Relaxed structures from a DFT study of Ti substituting for Si at the coincidence interface of C54 TiSi2(001) with Ta-terminated WC-type TaN(0001)

They can include metastable forms and reference structures, such as a clean host or a free molecule. Learned potentials proposed many of the starting structures, and made any amorphous part.

A slab (N57Si83Ta76Ti43), relaxed in r2SCAN with the first 59 atoms held:
259
Lattice="11.873 4.1324 0 2.3153 12.3972 0 0 0 34.83" pbc="T T F"
N 11.844 4.145 13.745
N 8.96 4.377 13.738
N 6.085 4.59 13.733
N 10.556 6.762 13.746
N 7.686 6.989 13.722
N 4.837 7.207 13.717
N 1.982 7.398 13.747
N 12.201 9.172 13.735
N 6.466 9.595 13.705
N 3.54 9.807 13.711
N 9.671 14.342 13.713
N 4.454 2.196 13.775
N 1.575 2.393 13.783
N 3.201 4.788 13.755
N 9.325 9.377 13.777
N 10.945 11.767 13.788
N 8.063 11.978 13.762
N 5.159 12.203 13.761
N 12.563 14.166 13.763
Ta 7.452 3.585 15.12
Ta 4.952 8.907 15.101
Ta 4.6 3.892 15.247
Ta 1.677 4.059 15.21
Ta 11.893 5.793 15.221
Ta 8.993 6.063 15.205
Ta 6.201 6.26 15.228
Ta 3.402 6.442 15.21
Ta 10.73 8.451 15.205
Ta 7.803 8.623 15.22
Ta 2.095 9.028 15.248
Ta 12.369 10.837 15.216
Ta 6.556 11.261 15.179
Ta 3.634 11.432 15.209
Ta 11.091 13.462 15.218
Ta 8.157 13.649 15.183
Ta 2.965 1.464 15.34
Ta 9.436 11.041 15.331
Ta 12.641 15.888 15.252
Si 10.111 5.504 17.448
Si 2.297 7.098 17.423
Si 11.968 9.564 17.449
Si 7.32 9.838 17.435
Si 5.025 10.939 17.399
Si 9.688 13.972 17.405
Si 5.088 2.686 17.46
Si 5.08 5.472 17.479
Si 7.348 7.04 17.46
Si 12.4 7.008 17.458
Ti 7.539 4.386 17.619
Ti 4.884 8.118 17.614
Si 2.646 9.87 17.597
Si 12.076 15.005 17.581
Ti 2.792 4.176 17.679
Ti 9.619 8.371 17.657
Ti 11.904 12.332 17.666
Ti 2.766 12.532 17.655
Ti 7.364 12.45 17.655
Si 2.771 1.491 17.88
Si 9.625 11.016 17.877
Ta 2.973 1.469 6.51
Ta 7.47 3.642 6.503
Ta 4.588 3.86 6.507
Ta 1.707 4.078 6.51
Ta 11.966 5.819 6.509
Ta 9.086 6.036 6.504
Ta 6.204 6.253 6.501
Ta 3.323 6.47 6.504
Ta 10.701 8.429 6.508
Ta 7.821 8.647 6.503
Ta 4.939 8.864 6.5
Ta 2.058 9.081 6.504
Ta 12.316 10.82 6.508
Ta 9.436 11.039 6.509
Ta 6.555 11.258 6.506
Ta 3.674 11.475 6.506
Ta 11.05 13.43 6.507
Ta 8.169 13.648 6.508
Ta 12.666 15.823 6.506
N 4.471 2.192 7.983
N 1.591 2.411 7.985
N 11.849 4.152 7.981
N 8.969 4.368 7.977
N 6.086 4.585 7.977
N 3.206 4.802 7.981
N 10.585 6.762 7.981
N 7.704 6.979 7.975
N 4.822 7.195 7.974
N 1.941 7.413 7.979
N 12.2 9.153 7.983
N 9.32 9.373 7.981
N 6.439 9.59 7.975
N 3.556 9.807 7.976
N 10.934 11.763 7.983
N 8.055 11.981 7.982
N 5.172 12.2 7.981
N 12.549 14.155 7.98
N 9.668 14.371 7.98
Ta 2.971 1.469 9.411
Ta 7.468 3.642 9.397
Ta 4.586 3.859 9.404
Ta 1.706 4.077 9.408
Ta 11.964 5.819 9.407
Ta 9.084 6.036 9.399
Ta 6.204 6.253 9.395
Ta 3.322 6.469 9.399
Ta 10.7 8.429 9.405
Ta 7.821 8.647 9.398
Ta 4.939 8.864 9.392
Ta 2.057 9.08 9.4
Ta 12.316 10.82 9.406
Ta 9.436 11.039 9.409
Ta 6.554 11.258 9.401
Ta 3.672 11.475 9.402
Ta 11.05 13.429 9.404
Ta 8.168 13.647 9.405
Ta 12.665 15.823 9.402
N 4.823 7.195 10.845
N 6.442 9.592 10.847
N 3.555 9.808 10.849
N 4.466 2.191 10.867
N 1.59 2.409 10.869
N 11.846 4.152 10.86
N 8.968 4.368 10.852
N 6.084 4.584 10.852
N 3.205 4.799 10.859
N 10.582 6.762 10.859
N 7.703 6.98 10.851
N 1.944 7.412 10.858
N 12.2 9.154 10.862
N 9.322 9.376 10.861
N 10.935 11.762 10.865
N 8.057 11.98 10.861
N 5.171 12.204 10.863
N 12.551 14.155 10.859
N 9.668 14.368 10.855
Ta 2.965 1.468 12.335
Ta 7.466 3.639 12.291
Ta 4.583 3.856 12.313
Ta 1.704 4.075 12.317
Ta 11.957 5.819 12.316
Ta 9.082 6.037 12.303
Ta 6.2 6.252 12.294
Ta 3.327 6.464 12.304
Ta 10.699 8.433 12.312
Ta 7.825 8.654 12.299
Ta 4.942 8.866 12.281
Ta 2.059 9.081 12.308
Ta 12.321 10.821 12.314
Ta 9.443 11.039 12.332
Ta 6.557 11.261 12.303
Ta 3.67 11.477 12.304
Ta 11.054 13.424 12.312
Ta 8.168 13.643 12.307
Ta 12.662 15.821 12.311
Ti 3.792 6.25 19.612
Ti 8.614 6.254 19.616
Si 8.685 3.513 19.711
Si 6.182 4.845 19.688
Si 10.968 4.839 19.723
Si 1.401 4.877 19.693
Si 10.996 7.634 19.693
Si 6.228 7.652 19.689
Si 3.727 8.988 19.703
Ti 6.154 10.379 19.691
Si 13.294 11.803 19.725
Ti 8.563 14.522 19.713
Ti 1.457 2.146 19.8
Si 3.917 3.479 19.783
Si 8.49 9.027 19.77
Ti 10.943 10.353 19.8
Si 3.853 11.783 19.791
Si 8.53 11.794 19.832
Si 6.196 13.112 19.832
Si 10.867 13.129 19.805
Ti 13.301 14.519 19.78
Si 3.783 4.883 21.838
Si 8.548 4.876 21.835
Ti 6.205 6.243 21.843
Si 3.848 7.622 21.826
Si 8.617 7.628 21.834
Si 6.134 8.973 21.833
Si 1.446 0.728 21.899
Ti 3.851 2.129 21.924
Si 1.505 3.545 21.892
Si 6.279 3.528 21.865
Ti 10.974 6.247 21.868
Ti 1.428 6.253 21.866
Si 10.869 8.97 21.92
Ti 3.788 10.368 21.87
Ti 8.553 10.374 21.911
Si 6.191 11.738 21.891
Si 10.936 11.79 21.885
Si 13.27 13.124 21.887
Si 8.52 13.154 21.917
Ti 10.92 14.543 21.891
Si 13.326 15.911 21.897
Si 0.31 1.42 24.036
Si 2.595 2.807 24.043
Si 7.372 2.778 24.041
Ti 5.01 4.184 23.982
Ti 9.763 4.193 23.996
Si 2.647 5.547 24.006
Si 7.42 5.559 24.025
Si 4.954 6.899 23.955
Si 9.725 6.925 23.984
Ti 2.63 8.306 23.994
Ti 7.375 8.3 23.958
Ti 12.132 8.299 23.996
Si 5.03 9.706 23.951
Si 2.597 11.071 24.027
Si 7.357 11.096 24.019
Si 12.086 11.11 23.992
Ti 9.739 12.43 24.028
Ti 4.993 12.46 23.998
Si 7.385 13.846 24.032
Si 12.128 13.843 24.004
Si 9.776 9.764 24.119
Si 7.597 9.792 26.014
Si 11.977 9.813 25.984
Si 4.972 2.817 26.123
Si 5.016 5.561 26.119
Si 2.554 6.906 26.124
Si 12.1 6.934 26.14
Si 7.322 6.964 26.129
Ti 5.054 8.328 26.062
Si 2.751 9.672 26.134
Si 5.087 11.032 26.099
Si 9.721 13.728 26.142
Si 12.251 15.208 26.065
Si 2.695 1.414 26.161
Ti 7.392 4.148 26.214
Ti 2.55 4.203 26.243
Si 9.746 5.554 26.177
Ti 9.738 8.232 26.161
Ti 2.63 12.436 26.233
Ti 7.35 12.489 26.196
Ti 12.211 12.521 26.168
Ti 9.671 11.152 27.173
Si 10.982 14.878 28.061
Ti 1.4 2.001 28.245
Si 6.068 4.978 28.232
Ti 3.72 6.176 28.243
Ti 6.409 10.266 28.161
Ti 8.486 14.466 28.233
Ti 13.464 14.553 28.244
Si 4.004 3.426 28.326
Si 10.536 4.794 28.317
Ti 8.493 6.477 28.264
Si 10.974 7.282 28.304
Si 6.016 7.575 28.341
Si 1.796 7.832 28.32
Si 3.959 8.952 28.311
Si 4.078 11.545 28.257
Si 6 13.102 28.342
Ti 11.925 9.915 28.432
Si 9.407 8.977 28.674
Si 11.44 12.547 28.727
Si 2.048 4.342 28.992
Si 7.981 12.098 28.955

A slab (N57Si84Ta76Ti42), relaxed in r2SCAN with the first 59 atoms held:
259
Lattice="11.873 4.1324 0 2.3153 12.3972 0 0 0 34.83" pbc="T T F"
N 11.844 4.145 13.745
N 8.96 4.377 13.738
N 6.085 4.59 13.733
N 10.556 6.762 13.746
N 7.686 6.989 13.722
N 4.837 7.207 13.717
N 1.982 7.398 13.747
N 12.201 9.172 13.735
N 6.466 9.595 13.705
N 3.54 9.807 13.711
N 9.671 14.342 13.713
N 4.454 2.196 13.775
N 1.575 2.393 13.783
N 3.201 4.788 13.755
N 9.325 9.377 13.777
N 10.945 11.767 13.788
N 8.063 11.978 13.762
N 5.159 12.203 13.761
N 12.563 14.166 13.763
Ta 7.452 3.585 15.12
Ta 4.952 8.907 15.101
Ta 4.6 3.892 15.247
Ta 1.677 4.059 15.21
Ta 11.893 5.793 15.221
Ta 8.993 6.063 15.205
Ta 6.201 6.26 15.228
Ta 3.402 6.442 15.21
Ta 10.73 8.451 15.205
Ta 7.803 8.623 15.22
Ta 2.095 9.028 15.248
Ta 12.369 10.837 15.216
Ta 6.556 11.261 15.179
Ta 3.634 11.432 15.209
Ta 11.091 13.462 15.218
Ta 8.157 13.649 15.183
Ta 2.965 1.464 15.34
Ta 9.436 11.041 15.331
Ta 12.641 15.888 15.252
Si 10.111 5.504 17.448
Si 2.297 7.098 17.423
Si 11.968 9.564 17.449
Si 7.32 9.838 17.435
Si 5.025 10.939 17.399
Si 9.688 13.972 17.405
Si 5.088 2.686 17.46
Si 5.08 5.472 17.479
Si 7.348 7.04 17.46
Si 12.4 7.008 17.458
Ti 7.539 4.386 17.619
Ti 4.884 8.118 17.614
Si 2.646 9.87 17.597
Si 12.076 15.005 17.581
Ti 2.792 4.176 17.679
Ti 9.619 8.371 17.657
Ti 11.904 12.332 17.666
Ti 2.766 12.532 17.655
Ti 7.364 12.45 17.655
Si 2.771 1.491 17.88
Si 9.625 11.016 17.877
Ta 2.973 1.469 6.51
Ta 7.47 3.642 6.503
Ta 4.588 3.86 6.507
Ta 1.707 4.078 6.51
Ta 11.966 5.819 6.509
Ta 9.086 6.036 6.504
Ta 6.204 6.253 6.501
Ta 3.323 6.47 6.504
Ta 10.701 8.429 6.508
Ta 7.821 8.647 6.503
Ta 4.939 8.864 6.5
Ta 2.058 9.081 6.504
Ta 12.316 10.82 6.508
Ta 9.436 11.039 6.509
Ta 6.555 11.258 6.506
Ta 3.674 11.475 6.505
Ta 11.05 13.43 6.507
Ta 8.169 13.648 6.508
Ta 12.666 15.823 6.506
N 4.471 2.192 7.983
N 1.591 2.411 7.985
N 11.849 4.152 7.981
N 8.969 4.368 7.977
N 6.086 4.585 7.976
N 3.206 4.802 7.981
N 10.585 6.762 7.981
N 7.704 6.979 7.975
N 4.822 7.195 7.974
N 1.941 7.413 7.979
N 12.2 9.153 7.983
N 9.32 9.373 7.981
N 6.439 9.59 7.975
N 3.556 9.807 7.976
N 10.934 11.763 7.983
N 8.055 11.981 7.982
N 5.172 12.2 7.981
N 12.549 14.155 7.979
N 9.668 14.371 7.98
Ta 2.971 1.469 9.411
Ta 7.468 3.642 9.397
Ta 4.586 3.859 9.404
Ta 1.706 4.077 9.408
Ta 11.964 5.819 9.407
Ta 9.084 6.036 9.399
Ta 6.204 6.253 9.395
Ta 3.322 6.469 9.399
Ta 10.7 8.429 9.405
Ta 7.821 8.647 9.398
Ta 4.939 8.864 9.392
Ta 2.058 9.08 9.4
Ta 12.316 10.82 9.406
Ta 9.436 11.039 9.409
Ta 6.554 11.258 9.401
Ta 3.672 11.475 9.401
Ta 11.05 13.429 9.404
Ta 8.168 13.647 9.404
Ta 12.665 15.823 9.402
N 4.823 7.195 10.845
N 6.442 9.592 10.847
N 3.555 9.808 10.849
N 4.466 2.191 10.867
N 1.59 2.409 10.869
N 11.846 4.152 10.86
N 8.968 4.368 10.852
N 6.084 4.584 10.852
N 3.205 4.799 10.859
N 10.582 6.762 10.859
N 7.703 6.98 10.851
N 1.944 7.412 10.858
N 12.2 9.154 10.862
N 9.322 9.376 10.861
N 10.935 11.761 10.864
N 8.057 11.98 10.861
N 5.171 12.204 10.863
N 12.551 14.155 10.859
N 9.668 14.368 10.854
Ta 2.965 1.468 12.334
Ta 7.467 3.639 12.291
Ta 4.583 3.855 12.313
Ta 1.704 4.075 12.317
Ta 11.957 5.819 12.316
Ta 9.082 6.037 12.303
Ta 6.2 6.252 12.294
Ta 3.327 6.464 12.304
Ta 10.699 8.433 12.312
Ta 7.825 8.654 12.299
Ta 4.942 8.866 12.281
Ta 2.059 9.081 12.308
Ta 12.321 10.821 12.314
Ta 9.443 11.039 12.332
Ta 6.557 11.261 12.303
Ta 3.67 11.477 12.304
Ta 11.054 13.424 12.311
Ta 8.168 13.643 12.307
Ta 12.662 15.821 12.311
Ti 3.794 6.252 19.609
Ti 8.613 6.252 19.623
Si 8.683 3.506 19.715
Si 6.184 4.842 19.686
Si 10.969 4.837 19.725
Si 1.407 4.883 19.692
Si 10.997 7.627 19.681
Si 6.23 7.654 19.688
Si 3.728 8.992 19.701
Ti 6.157 10.377 19.693
Si 13.297 11.809 19.727
Ti 8.562 14.518 19.713
Ti 1.458 2.146 19.799
Si 3.916 3.477 19.77
Si 8.493 9.024 19.778
Ti 10.946 10.359 19.805
Si 3.855 11.78 19.787
Si 8.535 11.792 19.833
Si 6.194 13.103 19.826
Si 10.863 13.126 19.814
Ti 13.301 14.52 19.783
Si 3.792 4.882 21.818
Si 8.554 4.87 21.843
Ti 6.211 6.245 21.832
Si 3.846 7.625 21.812
Si 8.622 7.624 21.844
Si 6.139 8.971 21.837
Si 1.448 0.723 21.888
Ti 3.858 2.125 21.899
Si 1.491 3.55 21.885
Si 6.283 3.526 21.859
Ti 1.422 6.262 21.869
Ti 10.97 6.251 21.866
Si 10.895 8.958 21.906
Ti 3.785 10.363 21.872
Ti 8.552 10.373 21.921
Si 6.196 11.74 21.891
Si 10.954 11.781 21.914
Si 13.255 13.127 21.895
Si 8.52 13.15 21.915
Ti 10.924 14.539 21.908
Si 13.318 15.915 21.902
Si 4.982 6.922 23.933
Si 0.298 1.423 24.007
Si 2.605 2.794 23.969
Si 7.379 2.807 24.041
Ti 5.012 4.186 23.965
Ti 9.764 4.192 24.019
Si 2.668 5.58 23.952
Si 7.428 5.57 24.008
Si 9.727 6.927 24.012
Ti 2.641 8.317 23.98
Ti 7.38 8.315 23.974
Ti 12.15 8.325 24.019
Si 5.035 9.708 23.951
Si 9.808 9.7 24.039
Si 2.57 11.05 24.013
Si 7.339 11.079 24.017
Ti 9.734 12.437 24.03
Ti 4.98 12.45 23.998
Si 7.379 13.85 24.016
Si 12.089 11.073 24.058
Si 12.125 13.816 24.055
Si 2.673 1.454 26.111
Si 4.968 2.845 26.119
Ti 2.65 4.195 26.075
Si 5.067 5.583 26.087
Si 2.593 6.913 26.088
Si 12.156 6.912 26.119
Si 7.346 6.952 26.128
Ti 4.996 8.311 26.056
Si 7.395 9.716 26.106
Si 4.973 11.045 26.105
Si 9.618 13.81 26.104
Si 12.212 15.208 26.12
Ti 7.417 4.186 26.21
Si 9.796 5.565 26.193
Ti 9.767 8.307 26.204
Si 2.673 9.667 26.151
Si 12.19 9.7 26.182
Si 9.72 11.048 26.216
Ti 2.599 12.443 26.186
Ti 7.366 12.45 26.171
Ti 12.102 12.46 26.271
Si 10.841 14.614 27.971
Si 6.098 4.928 28.22
Ti 3.873 6.272 28.224
Si 11.13 7.452 28.24
Si 6.17 7.694 28.221
Si 8.408 9.123 28.239
Si 3.941 11.709 28.223
Si 6.018 13.097 28.21
Ti 1.498 2.091 28.257
Si 3.822 3.608 28.257
Si 1.522 4.804 28.284
Si 10.734 4.856 28.324
Ti 8.565 6.409 28.263
Si 1.742 7.625 28.277
Si 3.905 8.976 28.274
Ti 10.957 10.263 28.315
Ti 6.174 10.391 28.256
Si 8.7 11.739 28.345
Ti 8.327 14.47 28.257
Ti 13.402 14.516 28.305
Si 11.618 12.626 29.041

A slab (N57Si83Ta76Ti43), relaxed in r2SCAN with the first 59 atoms held:
259
Lattice="11.873 4.1324 0 2.3153 12.3972 0 0 0 34.83" pbc="T T F"
N 11.844 4.145 13.745
N 8.96 4.377 13.738
N 6.085 4.59 13.733
N 10.556 6.762 13.746
N 7.686 6.989 13.722
N 4.837 7.207 13.717
N 1.982 7.398 13.747
N 12.201 9.172 13.735
N 6.466 9.595 13.705
N 3.54 9.807 13.711
N 9.671 14.342 13.713
N 4.454 2.196 13.775
N 1.575 2.393 13.783
N 3.201 4.788 13.755
N 9.325 9.377 13.777
N 10.945 11.767 13.788
N 8.063 11.978 13.762
N 5.159 12.203 13.761
N 12.563 14.166 13.763
Ta 7.452 3.585 15.12
Ta 4.952 8.907 15.101
Ta 4.6 3.892 15.247
Ta 1.677 4.059 15.21
Ta 11.893 5.793 15.221
Ta 8.993 6.063 15.205
Ta 6.201 6.26 15.228
Ta 3.402 6.442 15.21
Ta 10.73 8.451 15.205
Ta 7.803 8.623 15.22
Ta 2.095 9.028 15.248
Ta 12.369 10.837 15.216
Ta 6.556 11.261 15.179
Ta 3.634 11.432 15.209
Ta 11.091 13.462 15.218
Ta 8.157 13.649 15.183
Ta 2.965 1.464 15.34
Ta 9.436 11.041 15.331
Ta 12.641 15.888 15.252
Si 10.111 5.504 17.448
Si 2.297 7.098 17.423
Si 11.968 9.564 17.449
Si 7.32 9.838 17.435
Si 5.025 10.939 17.399
Si 9.688 13.972 17.405
Si 5.088 2.686 17.46
Si 5.08 5.472 17.479
Si 7.348 7.04 17.46
Si 12.4 7.008 17.458
Ti 7.539 4.386 17.619
Ti 4.884 8.118 17.614
Si 2.646 9.87 17.597
Si 12.076 15.005 17.581
Ti 2.792 4.176 17.679
Ti 9.619 8.371 17.657
Ti 11.904 12.332 17.666
Ti 2.766 12.532 17.655
Ti 7.364 12.45 17.655
Si 2.771 1.491 17.88
Si 9.625 11.016 17.877
Ta 2.973 1.469 6.51
Ta 7.47 3.642 6.504
Ta 4.588 3.86 6.507
Ta 1.707 4.078 6.51
Ta 11.966 5.819 6.509
Ta 9.086 6.036 6.504
Ta 6.204 6.253 6.501
Ta 3.323 6.47 6.504
Ta 10.701 8.429 6.508
Ta 7.821 8.647 6.503
Ta 4.939 8.864 6.5
Ta 2.058 9.081 6.505
Ta 12.316 10.82 6.508
Ta 9.436 11.039 6.509
Ta 6.555 11.258 6.506
Ta 3.674 11.475 6.506
Ta 11.05 13.43 6.507
Ta 8.169 13.648 6.508
Ta 12.666 15.823 6.506
N 4.471 2.192 7.983
N 1.591 2.411 7.985
N 11.849 4.152 7.981
N 8.969 4.368 7.977
N 6.086 4.585 7.977
N 3.206 4.802 7.981
N 10.585 6.762 7.981
N 7.704 6.979 7.975
N 4.822 7.195 7.974
N 1.941 7.413 7.979
N 12.2 9.153 7.983
N 9.32 9.373 7.981
N 6.439 9.59 7.975
N 3.556 9.807 7.976
N 10.934 11.763 7.983
N 8.055 11.981 7.982
N 5.172 12.2 7.981
N 12.549 14.155 7.98
N 9.668 14.371 7.98
Ta 2.971 1.469 9.411
Ta 7.468 3.642 9.397
Ta 4.586 3.858 9.404
Ta 1.707 4.077 9.408
Ta 11.964 5.819 9.407
Ta 9.084 6.036 9.399
Ta 6.204 6.253 9.395
Ta 3.322 6.469 9.399
Ta 10.7 8.429 9.405
Ta 7.821 8.647 9.398
Ta 4.939 8.864 9.392
Ta 2.058 9.08 9.4
Ta 12.316 10.82 9.406
Ta 9.436 11.039 9.409
Ta 6.554 11.258 9.401
Ta 3.672 11.475 9.402
Ta 11.05 13.429 9.404
Ta 8.168 13.647 9.405
Ta 12.665 15.823 9.402
N 4.823 7.195 10.845
N 6.442 9.592 10.847
N 3.555 9.808 10.849
N 4.466 2.191 10.867
N 1.59 2.408 10.869
N 11.846 4.152 10.86
N 8.968 4.368 10.852
N 6.084 4.584 10.852
N 3.205 4.799 10.859
N 10.582 6.762 10.859
N 7.703 6.98 10.851
N 1.944 7.412 10.858
N 12.2 9.154 10.862
N 9.322 9.376 10.861
N 10.935 11.761 10.865
N 8.057 11.98 10.861
N 5.171 12.204 10.863
N 12.551 14.155 10.86
N 9.668 14.368 10.855
Ta 2.965 1.468 12.335
Ta 7.467 3.639 12.291
Ta 4.583 3.855 12.313
Ta 1.704 4.075 12.317
Ta 11.957 5.819 12.316
Ta 9.082 6.037 12.303
Ta 6.201 6.252 12.294
Ta 3.327 6.464 12.304
Ta 10.699 8.433 12.312
Ta 7.825 8.654 12.299
Ta 4.942 8.866 12.281
Ta 2.059 9.081 12.308
Ta 12.321 10.821 12.314
Ta 9.443 11.039 12.332
Ta 6.557 11.261 12.303
Ta 3.67 11.477 12.304
Ta 11.054 13.424 12.312
Ta 8.168 13.643 12.307
Ta 12.662 15.821 12.311
Ti 3.791 6.252 19.613
Ti 8.613 6.257 19.617
Si 8.68 3.511 19.709
Si 10.974 4.842 19.721
Si 1.404 4.879 19.7
Si 6.185 4.853 19.686
Si 11.001 7.629 19.684
Si 6.232 7.659 19.695
Si 3.722 8.99 19.707
Ti 6.153 10.377 19.694
Si 13.291 11.811 19.737
Ti 8.563 14.52 19.706
Ti 1.463 2.147 19.807
Si 3.918 3.482 19.778
Si 8.485 9.024 19.777
Ti 10.943 10.353 19.802
Si 3.852 11.778 19.795
Si 8.527 11.786 19.829
Si 6.191 13.101 19.831
Si 10.863 13.119 19.804
Ti 13.297 14.517 19.777
Si 6.262 3.527 21.846
Si 3.783 4.885 21.841
Si 8.554 4.88 21.833
Ti 6.196 6.251 21.845
Si 3.849 7.622 21.826
Si 8.619 7.626 21.842
Si 1.455 0.722 21.901
Ti 3.848 2.132 21.907
Si 1.506 3.547 21.91
Ti 1.434 6.25 21.875
Ti 10.968 6.253 21.866
Si 6.124 8.973 21.851
Si 10.895 8.953 21.906
Ti 3.788 10.36 21.883
Ti 8.555 10.367 21.923
Si 6.199 11.739 21.902
Si 10.955 11.779 21.902
Si 13.233 13.138 21.913
Si 8.522 13.156 21.894
Ti 10.928 14.542 21.884
Si 13.31 15.925 21.869
Si 0.297 1.453 24.012
Si 2.628 2.804 24.044
Si 7.388 2.829 23.997
Ti 5.029 4.197 23.968
Ti 9.772 4.17 23.996
Si 2.673 5.551 24.023
Si 7.429 5.583 23.98
Si 4.964 6.932 24.003
Si 9.735 6.905 24.029
Ti 2.627 8.291 23.967
Ti 7.376 8.312 23.98
Ti 12.129 8.32 24.028
Si 5.011 9.675 24.012
Si 7.311 11.031 24.012
Si 2.567 11.119 23.987
Si 12.088 11.055 24.011
Ti 4.981 12.444 24.021
Ti 9.726 12.434 24
Si 7.381 13.84 23.985
Si 9.789 9.685 24.067
Si 12.119 13.901 24.111
Si 2.469 9.802 25.966
Si 9.96 13.943 26.021
Si 5.128 2.781 26.095
Si 5.058 5.546 26.132
Si 9.765 5.455 26.118
Si 2.585 6.942 26.122
Si 7.326 6.939 26.104
Si 12.306 6.937 26.082
Si 7.373 9.679 26.137
Si 4.905 11.023 26.141
Ti 7.417 12.464 26.098
Si 2.799 1.407 26.162
Ti 2.674 4.177 26.235
Ti 7.396 4.229 26.169
Ti 4.912 8.326 26.229
Ti 9.752 8.265 26.224
Si 12.099 9.691 26.204
Si 9.681 11.094 26.168
Ti 12.095 12.376 26.165
Ti 2.698 12.518 26.178
Ti 12.034 15.294 27.17
Si 11.021 6.552 28.045
Ti 3.764 6.13 28.225
Ti 8.525 6.195 28.216
Si 8.435 9.099 28.244
Ti 8.759 14.407 28.163
Ti 1.634 2.157 28.269
Si 4.122 3.293 28.253
Si 1.05 4.811 28.335
Si 6.05 4.842 28.32
Si 1.472 7.292 28.292
Si 6.364 7.552 28.311
Ti 6.084 10.301 28.254
Ti 10.866 10.616 28.295
Si 4.168 11.967 28.331
Si 6.323 13.087 28.344
Ti 2.426 9.913 28.415
Si 8.385 11.703 28.367
Si 11.778 13.117 28.676
Si 11.501 4.261 28.755
Si 8.025 3.833 28.942
Si 4.41 8.464 28.987
